Relaxed structures: I4/mmm Ba2SnO4(001) on P-43n Ag3PO4(100)

4 cells of Ba2SnO4(001) on 2 of Ag3PO4(100), with [100] along [011]; the film is strained by +2.1% and +2.1% in the plane and −1.2% along its normal. The learned potential PET-MAD placed the film on the substrate, for up to three pairs of terminations. DFT then relaxed up to 6 Å on each side of the interface, with the rest of the substrate held and the rest of the film rigid, and the same atoms of each slab alone.

The strained slab of I4/mmm Ba2SnO4(001) alone (24 Ba, 48 O and 12 Sn atoms), relaxed in r2SCAN+rVV10:
84
Lattice="5.9819 5.9819 0 -5.9819 5.9819 0 0 0 30.24" pbc="T T F"
O 1.513 3.672 6.545
O -1.578 6.806 6.545
O 4.404 6.806 6.545
O 1.514 9.655 6.544
Ba -1.548 3.711 6.684
Ba -4.487 6.775 6.684
Ba 1.494 6.775 6.684
Ba -1.548 9.694 6.685
O -0.03 5.241 8.511
O -0.03 11.223 8.511
O -0.031 2.25 8.578
Sn 1.464 3.747 8.563
O -3.021 5.24 8.558
O 2.961 5.24 8.557
Sn -1.524 6.735 8.563
Sn 4.458 6.735 8.563
O -3.021 8.232 8.625
O -0.031 8.232 8.577
O 2.961 8.231 8.625
Sn 1.465 9.729 8.563
Ba -1.519 3.756 10.477
Ba -4.524 6.727 10.477
Ba 1.458 6.727 10.477
Ba -1.519 9.738 10.477
O 1.439 3.783 10.612
O -1.499 6.698 10.612
O 4.482 6.697 10.612
O 1.439 9.765 10.612
O -1.525 3.743 13.068
O -4.516 6.734 13.068
O 1.466 6.734 13.068
O -1.525 9.725 13.068
Ba 1.465 3.747 13.209
Ba -1.526 6.737 13.209
Ba 4.456 6.737 13.209
Ba 1.465 9.729 13.209
O -0.03 2.251 15.119
Sn -1.526 3.745 15.119
O -3.021 5.242 15.119
O -0.031 5.239 15.12
O 2.961 5.242 15.119
Sn -4.517 6.736 15.119
Sn 1.465 6.736 15.119
O -3.022 8.23 15.12
O -0.03 8.233 15.119
O 2.96 8.23 15.12
Sn -1.526 9.727 15.119
O -0.031 11.221 15.12
Ba 1.466 3.746 17.029
Ba -1.525 6.737 17.029
Ba 4.457 6.737 17.029
Ba 1.466 9.728 17.029
O -1.526 3.744 17.171
O -4.517 6.735 17.171
O 1.465 6.735 17.171
O -1.526 9.726 17.171
O 1.467 3.747 19.616
O -1.524 6.738 19.616
O 4.458 6.738 19.616
O 1.467 9.729 19.616
Ba -1.528 3.746 19.76
Ba -4.519 6.737 19.76
Ba 1.463 6.737 19.76
Ba -1.528 9.728 19.76
O -0.029 2.25 21.664
Sn 1.466 3.745 21.665
O -3.02 5.241 21.664
O -0.03 5.241 21.662
O 2.962 5.241 21.664
Sn -1.525 6.736 21.665
Sn 4.457 6.736 21.665
O -3.021 8.232 21.662
O -0.029 8.232 21.664
O 2.961 8.232 21.662
Sn 1.466 9.727 21.665
O -0.03 11.223 21.662
Ba -1.521 3.746 23.562
Ba -4.512 6.737 23.562
Ba 1.47 6.737 23.562
Ba -1.521 9.728 23.562
O 1.465 3.744 23.686
O -1.526 6.735 23.686
O 4.456 6.735 23.686
O 1.465 9.726 23.686
